Relaxed point defects in Ag2HgGeTe2Se2 (C2)

Each is one defect in a periodic cell, named by the atoms that it adds and removes. Nearby atoms may have rearranged, and its site needn't be the most stable one. Unless it was free, the lattice is the bulk crystal's, which may come from another functional.

Zn in place of one Hg atom (Ag12Ge6Hg5Se12Te12Zn), loosely relaxed in r2SCAN+rVV10:
48
Lattice="-4.1194 9.1623 -5.5226 4.1194 9.1623 5.5226 5.2597 0 -10.9606" pbc="T T T"
Se 1.761 7.669 -14.55
Ag 2.753 12.499 -12.573
Ag 2.728 6.357 -12.544
Te 0.805 10.52 -11.932
Te 2.979 7.448 -10.051
Te 2.977 13.548 -10.055
Ag 1.042 9.476 -9.429
Se 5.845 4.554 -9.096
Se -0.925 7.736 -9.025
Se 5.822 10.732 -9.026
Ge 3.945 5.774 -8.276
Ge 3.994 18.075 -8.273
Ge 3.921 11.915 -8.22
Se 2.037 4.625 -7.438
Se 2.04 10.706 -7.397
Ag 0.087 6.409 -7.054
Ag 6.833 9.466 -7.01
Ag 0.055 12.447 -7.035
Te 4.93 7.402 -6.454
Te -2.036 10.627 -6.376
Te 4.88 13.564 -6.409
Hg 2.637 2.68 -5.485
Hg 2.637 8.691 -5.483
Hg 2.632 14.951 -5.487
Te 7.306 10.622 -4.598
Te 0.386 13.567 -4.558
Te 0.343 7.401 -4.515
Ag -1.561 9.471 -3.967
Ag 5.178 6.406 -3.914
Ag 5.231 12.448 -3.932
Se 3.234 10.712 -3.581
Se 3.234 4.62 -3.529
Ge 1.353 11.918 -2.751
Ge 1.326 5.77 -2.694
Ge 1.281 18.075 -2.701
Se -0.573 4.553 -1.867
Se 6.199 7.737 -1.948
Se -0.545 10.729 -1.947
Ag 4.226 9.476 -1.552
Te 2.291 7.449 -0.921
Te 2.294 13.55 -0.913
Zn 0.005 2.897 0.001
Hg 0.007 8.766 -0.002
Hg 0.005 14.887 -0.004
Te 4.468 10.516 0.956
Ag 2.533 6.364 1.574
Ag 2.532 12.498 1.605
Se 3.514 7.669 3.579
